Relaxed structures: In0.125Ga0.875As0.8125P0.1875/In0.4375Al0.5625As0.1875P0.8125 on GaAs(001)

Each layer is strained to the substrate's lattice, and an alloy is one quasirandom cell.

A superlattice of the two layers (Al13As23Ga20In15P25), relaxed in r2SCAN:
96
Lattice="7.9917 0 0 0 7.9917 0 0 0 34.1397" pbc="T T T"
Ga 3.999 4.022 0.702
Ga 7.98 4.045 0.671
In 0.047 7.95 0.728
Ga 3.945 7.956 0.727
As 1.993 4.001 2.115
As 5.993 4.121 2.095
As 5.894 7.871 2.149
P 2.097 7.981 2.205
Ga 2.023 1.969 3.52
In 5.989 2.008 3.568
Ga 2.056 6.016 3.556
Ga 5.932 5.992 3.646
As 0.115 1.981 5.033
As 0.023 6.01 4.963
P 3.969 5.996 4.989
As 3.896 1.995 5.056
Ga 3.97 4.054 6.349
Ga 0.034 4.012 6.38
Ga 3.936 7.936 6.398
Ga 0.066 7.975 6.43
As 5.979 4.005 7.748
As 2.021 4.018 7.782
P 2.007 7.976 7.797
As 5.991 7.986 7.773
Ga 2.02 1.968 9.132
Ga 2.012 6.033 9.142
Ga 5.975 2.007 9.177
Ga 5.982 5.99 9.187
As 0.021 2.078 10.539
As 0.03 5.928 10.524
As 3.978 1.982 10.605
As 3.967 6.018 10.589
Ga 0.049 4.022 12.019
Ga 3.965 4.011 11.978
Ga 3.941 7.985 12.047
In 0.069 7.984 12.073
As 5.978 4.093 13.347
As 2.038 4.004 13.488
As 5.894 7.915 13.459
P 2.116 7.991 13.552
Ga 2.063 1.96 14.887
In 5.968 2.04 14.91
Ga 2.092 6.037 14.912
Ga 5.92 5.979 14.89
As 7.982 5.989 16.197
As 0.118 2.012 16.329
P 4.026 6.057 16.323
As 3.913 1.936 16.46
Al 4.049 7.914 17.809
In 0.011 4.043 17.914
In 3.989 4.076 17.914
In 7.943 7.955 17.875
As 2.123 7.855 19.281
P 5.867 7.983 19.337
P 1.999 4.102 19.446
P 5.994 3.988 19.459
Al 5.951 1.961 20.728
Al 5.963 6.014 20.701
In 2.039 1.975 20.792
Al 2.027 5.987 20.809
P 7.961 6.099 21.997
P 7.868 1.89 22.117
P 4.03 5.985 22.111
P 4.123 1.995 22.245
Al 4.063 4.035 23.492
In 7.93 4.036 23.488
Al 4.059 7.943 23.482
Al 7.92 7.946 23.464
As 1.99 7.889 24.805
P 5.993 7.875 24.843
As 2.106 4.085 24.937
P 5.881 4.099 24.963
In 5.957 1.959 26.308
Al 5.964 6.023 26.313
In 2.026 1.946 26.4
Al 2.022 6.035 26.391
P 7.956 5.996 27.609
P 4.031 6.123 27.717
P 7.956 2.007 27.819
P 4.027 1.883 27.927
In 4.028 4.055 29.214
In 7.906 7.939 29.24
In 7.935 4.062 29.258
Al 4.066 7.944 29.258
P 2.006 4.107 30.691
As 2.082 7.876 30.658
P 5.955 4.008 30.843
P 5.888 7.972 30.792
In 2.014 2.035 32.111
Al 5.95 1.992 32.126
Al 2.018 5.945 32.116
Al 5.947 5.993 32.137
P 0.006 5.916 33.364
P 7.885 2.081 33.489
P 3.963 5.991 33.487
P 4.076 1.989 33.588
